Relaxed structures: Fm-3m Ag(110) on I-42d CuInSe2(110)

4 cells of Ag(110) on 1 of CuInSe2(110), with [1-11] along [1-11]; the film is strained by +0.6% and +0.2% in the plane and −0.1% along its normal. The learned potential PET-MAD placed the film on the substrate, for up to three pairs of terminations. DFT then relaxed up to 6 Å on each side of the interface, with the rest of the substrate held and the rest of the film rigid, and the same atoms of each slab alone.

The interface (Ag32Cu11In11Se22), relaxed in r2SCAN+rVV10:
76
Lattice="7.1032 0 0 -2.3901 6.689 0 0 0 46.08" pbc="T T F"
Se 2.552 0.927 6.715
Se 4.715 4.078 6.882
Cu 2.667 3.074 7.603
In -1.908 6.515 7.586
Cu 3.309 0.126 8.824
Se 1.193 4.343 8.927
In 5.916 3.265 9.029
Se 5.732 0.689 9.159
Se 2.285 0.762 10.928
Cu 4.705 6.684 11.035
In 2.359 3.377 11.051
Se 4.801 4.273 11.185
Se 5.988 0.937 12.976
In 3.552 0 13.099
Cu -1.195 3.345 13.099
Se 1.099 4.08 13.223
Se 4.65 4.08 15.021
In 0 0 15.145
Cu 2.357 3.345 15.145
Se 2.436 0.937 15.269
Se 1.241 4.282 17.067
Cu 3.552 0 17.191
In -1.195 3.345 17.191
Se 5.845 0.735 17.314
Se 2.294 0.735 19.113
Cu 0 0 19.236
In 2.357 3.345 19.236
Se 4.793 4.282 19.36
Se 5.988 0.937 21.158
In 3.552 0 21.282
Cu -1.195 3.345 21.282
Se 1.099 4.08 21.406
Se 4.606 4.074 23.138
In 4.7 6.671 23.337
Se 2.415 0.949 23.427
Cu 2.322 3.349 23.356
In -1.147 3.296 25.213
Se 1.236 4.295 25.269
Cu 1.176 6.68 25.293
Se 5.873 0.705 25.546
Cu -1.969 6.527 27.136
Se 2.475 0.946 27.243
Se 4.659 4.218 27.281
In 1.857 3.606 27.785
Ag 5.872 3.228 29.395
Ag 1.113 6.562 29.388
Ag 0.975 1.423 29.462
Ag 3.514 5.084 29.553
Ag 1.134 4.046 30.713
Ag 3.475 2.401 30.813
Ag 5.811 0.784 30.888
Ag -1.239 5.731 30.89
Ag 5.862 3.253 32.249
Ag 1.101 6.564 32.244
Ag 1.125 1.575 32.277
Ag 3.471 4.904 32.308
Ag 5.857 0.733 33.727
Ag 3.494 2.389 33.684
Ag 1.109 4.071 33.67
Ag -1.257 5.749 33.72
Ag 1.123 1.563 35.129
Ag 5.853 3.235 35.129
Ag 3.48 4.908 35.129
Ag 1.106 6.58 35.129
Ag 5.862 0.726 36.547
Ag 3.489 2.398 36.547
Ag 1.115 4.07 36.547
Ag -1.258 5.742 36.547
Ag 1.123 1.56 38.045
Ag 5.853 3.233 38.045
Ag 3.48 4.905 38.045
Ag 1.106 6.577 38.045
Ag 5.859 0.724 39.359
Ag 3.486 2.396 39.359
Ag 1.113 4.068 39.359
Ag -1.261 5.74 39.359

The strained slab of Fm-3m Ag(110) alone (Ag32), relaxed in r2SCAN+rVV10:
32
Lattice="7.1032 0 0 -2.3901 6.689 0 0 0 23.04" pbc="T T F"
Ag 1.117 1.56 6.567
Ag 5.847 3.233 6.567
Ag 3.473 4.905 6.567
Ag 1.1 6.577 6.567
Ag 5.857 0.725 7.882
Ag 3.483 2.397 7.882
Ag 1.11 4.069 7.882
Ag -1.263 5.741 7.882
Ag 1.119 1.561 9.379
Ag 5.849 3.233 9.379
Ag 3.475 4.906 9.379
Ag 1.102 6.578 9.379
Ag 5.857 0.725 10.795
Ag 3.484 2.398 10.795
Ag 1.111 4.07 10.795
Ag -1.263 5.742 10.795
Ag 1.119 1.561 12.242
Ag 5.849 3.234 12.242
Ag 3.476 4.906 12.242
Ag 1.102 6.578 12.242
Ag 5.858 0.724 13.661
Ag 3.485 2.396 13.661
Ag 1.112 4.068 13.661
Ag -1.262 5.741 13.661
Ag 1.119 1.559 15.159
Ag 5.849 3.231 15.159
Ag 3.476 4.903 15.159
Ag 1.102 6.575 15.159
Ag 5.856 0.722 16.473
Ag 3.482 2.394 16.473
Ag 1.109 4.066 16.473
Ag -1.264 5.739 16.473
